Relaxed structures from a DFT study of SiF3 adsorbed on Si-terminated NiSi2(111)

They can include metastable forms and reference structures, such as a clean host or a free molecule. Learned potentials proposed many of the starting structures, and made any amorphous part.

A slab (F3Ni36Si73), relaxed in rev-vdW-DF2 with the first 54 atoms held:
112
Lattice="11.5344 0 0 -5.7672 9.9891 0 0 0 27.5" pbc="T T F"
Si 0 2.22 6
Si 3.845 2.22 6
Si 7.69 2.22 6
Si -1.922 5.55 6
Si 1.922 5.55 6
Si 5.767 5.55 6
Si -3.845 8.879 6
Si 0 8.879 6
Si 3.845 8.879 6
Ni 1.922 1.11 6.785
Ni 5.767 1.11 6.785
Ni 9.612 1.11 6.785
Ni 0 4.44 6.785
Ni 3.845 4.44 6.785
Ni 7.69 4.44 6.785
Ni -1.922 7.769 6.785
Ni 1.922 7.769 6.785
Ni 5.767 7.769 6.785
Si 0 0 7.57
Si 3.845 0 7.57
Si 7.69 0 7.57
Si -1.922 3.33 7.57
Si 1.922 3.33 7.57
Si 5.767 3.33 7.57
Si -3.845 6.659 7.57
Si 0 6.659 7.57
Si 3.845 6.659 7.57
Si 1.922 1.11 9.139
Si 5.767 1.11 9.139
Si 9.612 1.11 9.139
Si 0 4.44 9.139
Si 3.845 4.44 9.139
Si 7.69 4.44 9.139
Si -1.922 7.769 9.139
Si 1.922 7.769 9.139
Si 5.767 7.769 9.139
Ni 0 0 9.924
Ni 3.845 0 9.924
Ni 7.69 0 9.924
Ni -1.922 3.33 9.924
Ni 1.922 3.33 9.924
Ni 5.767 3.33 9.924
Ni -3.845 6.659 9.924
Ni 0 6.659 9.924
Ni 3.845 6.659 9.924
Si 0 2.22 10.709
Si 3.845 2.22 10.709
Si 7.69 2.22 10.709
Si -1.922 5.55 10.709
Si 1.922 5.55 10.709
Si 5.767 5.55 10.709
Si -3.845 8.879 10.709
Si 0 8.879 10.709
Si 3.845 8.879 10.709
Si -1.889 3.311 12.276
Si 1.956 3.312 12.274
Si 5.801 3.312 12.274
Si -3.812 6.64 12.274
Si 0.035 6.639 12.274
Si 3.879 6.64 12.277
Si -5.735 9.969 12.274
Si -1.889 9.97 12.263
Si 1.958 9.97 12.274
Ni 0.04 2.197 13.06
Ni 3.88 2.192 13.056
Ni 7.721 2.197 13.061
Ni -1.887 5.534 13.061
Ni 1.96 5.529 13.07
Ni 5.803 5.529 13.069
Ni -3.802 8.863 13.056
Ni 0.03 8.862 13.055
Ni 3.881 8.857 13.07
Si 3.884 4.41 13.835
Si 1.954 7.751 13.834
Si 5.813 7.751 13.835
Si 1.961 1.088 13.855
Si 5.804 1.088 13.855
Si 9.65 1.094 13.853
Si 0.034 4.415 13.854
Si 7.733 4.415 13.852
Si -1.884 7.749 13.855
Si 0.06 2.186 15.446
Si 3.901 2.187 15.434
Si 7.742 2.185 15.445
Si -1.866 5.523 15.445
Si -3.787 8.849 15.434
Si 0.053 8.849 15.433
Si 1.969 5.511 15.463
Si 5.834 5.512 15.461
Si 3.901 8.859 15.463
Ni 3.902 4.393 16.123
Ni 1.964 7.745 16.121
Ni 5.837 7.745 16.122
Ni 1.981 1.077 16.164
Ni 5.821 1.077 16.164
Ni 9.668 1.087 16.164
Ni 0.048 4.403 16.164
Ni 7.754 4.403 16.162
Ni -1.867 7.74 16.164
Si -1.867 3.298 16.88
Si 1.987 3.303 16.898
Si 5.814 3.302 16.896
Si -3.797 6.634 16.895
Si 0.062 6.635 16.898
Si 3.901 6.628 16.855
Si -5.711 9.948 16.897
Si 1.975 9.948 16.897
Si -1.867 9.958 16.869
Si 3.896 6.65 19.181
F 2.644 5.866 19.788
F 5.207 5.967 19.786
F 3.839 8.136 19.764

A slab (F3Ni36Si73), relaxed in rev-vdW-DF2 with the first 54 atoms held:
112
Lattice="11.5344 0 0 -5.7672 9.9891 0 0 0 27.5" pbc="T T F"
Si 0 2.22 6
Si 3.845 2.22 6
Si 7.69 2.22 6
Si -1.922 5.55 6
Si 1.922 5.55 6
Si 5.767 5.55 6
Si -3.845 8.879 6
Si 0 8.879 6
Si 3.845 8.879 6
Ni 1.922 1.11 6.785
Ni 5.767 1.11 6.785
Ni 9.612 1.11 6.785
Ni 0 4.44 6.785
Ni 3.845 4.44 6.785
Ni 7.69 4.44 6.785
Ni -1.922 7.769 6.785
Ni 1.922 7.769 6.785
Ni 5.767 7.769 6.785
Si 0 0 7.57
Si 3.845 0 7.57
Si 7.69 0 7.57
Si -1.922 3.33 7.57
Si 1.922 3.33 7.57
Si 5.767 3.33 7.57
Si -3.845 6.659 7.57
Si 0 6.659 7.57
Si 3.845 6.659 7.57
Si 1.922 1.11 9.139
Si 5.767 1.11 9.139
Si 9.612 1.11 9.139
Si 0 4.44 9.139
Si 3.845 4.44 9.139
Si 7.69 4.44 9.139
Si -1.922 7.769 9.139
Si 1.922 7.769 9.139
Si 5.767 7.769 9.139
Ni 0 0 9.924
Ni 3.845 0 9.924
Ni 7.69 0 9.924
Ni -1.922 3.33 9.924
Ni 1.922 3.33 9.924
Ni 5.767 3.33 9.924
Ni -3.845 6.659 9.924
Ni 0 6.659 9.924
Ni 3.845 6.659 9.924
Si 0 2.22 10.709
Si 3.845 2.22 10.709
Si 7.69 2.22 10.709
Si -1.922 5.55 10.709
Si 1.922 5.55 10.709
Si 5.767 5.55 10.709
Si -3.845 8.879 10.709
Si 0 8.879 10.709
Si 3.845 8.879 10.709
Si -1.89 3.31 12.274
Si 1.957 3.309 12.274
Si 5.801 3.31 12.277
Si -3.813 6.639 12.274
Si 0.033 6.64 12.263
Si 3.88 6.64 12.274
Si -5.734 9.97 12.276
Si -1.889 9.971 12.274
Si 1.955 9.971 12.274
Ni 0.035 2.204 13.061
Ni 3.882 2.2 13.069
Ni 7.725 2.199 13.069
Ni -1.88 5.533 13.056
Ni 1.952 5.532 13.055
Ni 5.803 5.527 13.069
Ni -3.805 8.856 13.06
Ni 0.035 8.851 13.056
Ni 3.876 8.856 13.061
Si 5.806 1.08 13.835
Si 3.876 4.422 13.833
Si 7.735 4.421 13.835
Si 1.956 1.085 13.853
Si 9.655 1.085 13.852
Si 0.038 4.419 13.855
Si -1.884 7.747 13.855
Si 1.959 7.747 13.855
Si 5.805 7.753 13.853
Si 0.056 2.193 15.445
Si -1.865 5.519 15.434
Si 1.975 5.519 15.433
Si -3.786 8.845 15.446
Si 0.055 8.845 15.434
Si 3.896 8.844 15.445
Si 3.89 2.182 15.463
Si 7.756 2.182 15.461
Si 5.823 5.529 15.463
Ni 5.824 1.063 16.122
Ni 3.886 4.416 16.121
Ni 7.759 4.415 16.122
Ni 1.97 1.073 16.164
Ni 9.676 1.073 16.162
Ni 0.055 4.41 16.164
Ni -1.865 7.736 16.164
Ni 1.976 7.736 16.164
Ni 5.823 7.746 16.164
Si -1.875 3.304 16.896
Si 1.984 3.305 16.897
Si 5.823 3.297 16.854
Si -3.789 6.618 16.897
Si 0.055 6.628 16.869
Si 3.897 6.618 16.898
Si -5.712 9.957 16.88
Si -1.858 9.962 16.897
Si 1.968 9.961 16.896
Si 5.81 3.309 19.18
F 4.522 2.575 19.775
F 7.087 2.567 19.785
F 5.813 4.793 19.77

A slab (F3Ni36Si73), relaxed in rev-vdW-DF2 with the first 54 atoms held:
112
Lattice="11.5344 0 0 -5.7672 9.9891 0 0 0 27.5" pbc="T T F"
Si 0 2.22 6
Si 3.845 2.22 6
Si 7.69 2.22 6
Si -1.922 5.55 6
Si 1.922 5.55 6
Si 5.767 5.55 6
Si -3.845 8.879 6
Si 0 8.879 6
Si 3.845 8.879 6
Ni 1.922 1.11 6.785
Ni 5.767 1.11 6.785
Ni 9.612 1.11 6.785
Ni 0 4.44 6.785
Ni 3.845 4.44 6.785
Ni 7.69 4.44 6.785
Ni -1.922 7.769 6.785
Ni 1.922 7.769 6.785
Ni 5.767 7.769 6.785
Si 0 0 7.57
Si 3.845 0 7.57
Si 7.69 0 7.57
Si -1.922 3.33 7.57
Si 1.922 3.33 7.57
Si 5.767 3.33 7.57
Si -3.845 6.659 7.57
Si 0 6.659 7.57
Si 3.845 6.659 7.57
Si 1.922 1.11 9.139
Si 5.767 1.11 9.139
Si 9.612 1.11 9.139
Si 0 4.44 9.139
Si 3.845 4.44 9.139
Si 7.69 4.44 9.139
Si -1.922 7.769 9.139
Si 1.922 7.769 9.139
Si 5.767 7.769 9.139
Ni 0 0 9.924
Ni 3.845 0 9.924
Ni 7.69 0 9.924
Ni -1.922 3.33 9.924
Ni 1.922 3.33 9.924
Ni 5.767 3.33 9.924
Ni -3.845 6.659 9.924
Ni 0 6.659 9.924
Ni 3.845 6.659 9.924
Si 0 2.22 10.709
Si 3.845 2.22 10.709
Si 7.69 2.22 10.709
Si -1.922 5.55 10.709
Si 1.922 5.55 10.709
Si 5.767 5.55 10.709
Si -3.845 8.879 10.709
Si 0 8.879 10.709
Si 3.845 8.879 10.709
Si -1.888 3.309 12.274
Si 1.956 3.31 12.277
Si 5.799 3.31 12.274
Si -3.812 6.64 12.263
Si 0.035 6.64 12.274
Si 3.877 6.639 12.274
Si -5.734 9.971 12.274
Si -1.889 9.971 12.274
Si 1.956 9.97 12.276
Ni 0.037 2.2 13.07
Ni 3.88 2.199 13.069
Ni 7.725 2.204 13.061
Ni -1.893 5.532 13.055
Ni 1.959 5.527 13.07
Ni 5.809 5.533 13.056
Ni -3.809 8.851 13.056
Ni 0.032 8.856 13.061
Ni 3.884 8.856 13.06
Si 1.961 1.08 13.835
Si 0.031 4.422 13.834
Si 3.89 4.421 13.835
Si 5.81 1.085 13.852
Si 9.645 1.085 13.854
Si 7.728 4.419 13.855
Si -1.886 7.747 13.855
Si 5.806 7.747 13.855
Si 1.961 7.753 13.854
Si 7.746 2.193 15.445
Si -1.87 5.519 15.433
Si 5.824 5.519 15.434
Si -3.79 8.845 15.434
Si 0.052 8.844 15.445
Si 3.904 8.845 15.446
Si 0.046 2.182 15.463
Si 3.911 2.182 15.461
Si 1.978 5.529 15.463
Ni 1.979 1.063 16.123
Ni 0.041 4.416 16.121
Ni 3.914 4.414 16.123
Ni 5.831 1.073 16.162
Ni 9.66 1.073 16.164
Ni 7.745 4.41 16.164
Ni -1.869 7.736 16.164
Ni 1.979 7.746 16.164
Ni 5.825 7.736 16.164
Si -1.861 3.305 16.898
Si 1.978 3.297 16.855
Si 5.814 3.304 16.896
Si -3.79 6.628 16.869
Si 0.052 6.618 16.898
Si 3.901 6.618 16.898
Si -5.703 9.962 16.897
Si -1.877 9.961 16.896
Si 1.977 9.957 16.88
Si 1.959 3.308 19.181
F 0.665 2.582 19.772
F 3.23 2.557 19.791
F 1.969 4.79 19.773

A slab (F3Ni36Si73), relaxed in rev-vdW-DF2 with the first 54 atoms held:
112
Lattice="11.5344 0 0 -5.7672 9.9891 0 0 0 27.5" pbc="T T F"
Si 0 2.22 6
Si 3.845 2.22 6
Si 7.69 2.22 6
Si -1.922 5.55 6
Si 1.922 5.55 6
Si 5.767 5.55 6
Si -3.845 8.879 6
Si 0 8.879 6
Si 3.845 8.879 6
Ni 1.922 1.11 6.785
Ni 5.767 1.11 6.785
Ni 9.612 1.11 6.785
Ni 0 4.44 6.785
Ni 3.845 4.44 6.785
Ni 7.69 4.44 6.785
Ni -1.922 7.769 6.785
Ni 1.922 7.769 6.785
Ni 5.767 7.769 6.785
Si 0 0 7.57
Si 3.845 0 7.57
Si 7.69 0 7.57
Si -1.922 3.33 7.57
Si 1.922 3.33 7.57
Si 5.767 3.33 7.57
Si -3.845 6.659 7.57
Si 0 6.659 7.57
Si 3.845 6.659 7.57
Si 1.922 1.11 9.139
Si 5.767 1.11 9.139
Si 9.612 1.11 9.139
Si 0 4.44 9.139
Si 3.845 4.44 9.139
Si 7.69 4.44 9.139
Si -1.922 7.769 9.139
Si 1.922 7.769 9.139
Si 5.767 7.769 9.139
Ni 0 0 9.924
Ni 3.845 0 9.924
Ni 7.69 0 9.924
Ni -1.922 3.33 9.924
Ni 1.922 3.33 9.924
Ni 5.767 3.33 9.924
Ni -3.845 6.659 9.924
Ni 0 6.659 9.924
Ni 3.845 6.659 9.924
Si 0 2.22 10.709
Si 3.845 2.22 10.709
Si 7.69 2.22 10.709
Si -1.922 5.55 10.709
Si 1.922 5.55 10.709
Si 5.767 5.55 10.709
Si -3.845 8.879 10.709
Si 0 8.879 10.709
Si 3.845 8.879 10.709
Si -1.889 3.31 12.276
Si 1.956 3.312 12.274
Si 5.8 3.311 12.274
Si -3.813 6.639 12.274
Si 0.035 6.638 12.274
Si 3.879 6.639 12.277
Si -5.735 9.969 12.274
Si -1.889 9.969 12.263
Si 1.958 9.969 12.274
Ni 0.04 2.196 13.06
Ni 3.88 2.191 13.056
Ni 7.721 2.196 13.061
Ni -1.887 5.534 13.061
Ni 1.96 5.529 13.069
Ni 5.803 5.528 13.069
Ni -3.803 8.862 13.056
Ni 0.03 8.862 13.055
Ni 3.881 8.857 13.07
Si 3.883 4.409 13.835
Si 1.954 7.751 13.834
Si 5.813 7.75 13.835
Si 1.961 1.087 13.855
Si 5.804 1.087 13.855
Si 9.65 1.093 13.854
Si 0.033 4.414 13.854
Si 7.733 4.414 13.852
Si -1.884 7.748 13.855
Si 0.06 2.185 15.446
Si 3.901 2.185 15.434
Si 7.742 2.184 15.446
Si -1.866 5.522 15.445
Si -3.787 8.848 15.434
Si 0.053 8.849 15.433
Si 1.969 5.511 15.463
Si 5.834 5.511 15.461
Si 3.901 8.858 15.463
Ni 3.902 4.392 16.123
Ni 1.964 7.745 16.121
Ni 5.837 7.744 16.123
Ni 1.981 1.076 16.164
Ni 5.821 1.076 16.164
Ni 9.669 1.086 16.164
Ni 0.049 4.402 16.164
Ni 7.754 4.402 16.162
Ni -1.867 7.739 16.164
Si -1.867 3.297 16.881
Si 1.987 3.302 16.898
Si 5.813 3.301 16.896
Si -3.797 6.633 16.896
Si 0.062 6.634 16.898
Si 3.901 6.627 16.855
Si -5.711 9.947 16.898
Si 1.975 9.947 16.898
Si -1.867 9.957 16.869
Si 3.879 6.637 19.18
F 2.595 5.891 19.768
F 5.161 5.908 19.793
F 3.865 8.119 19.775
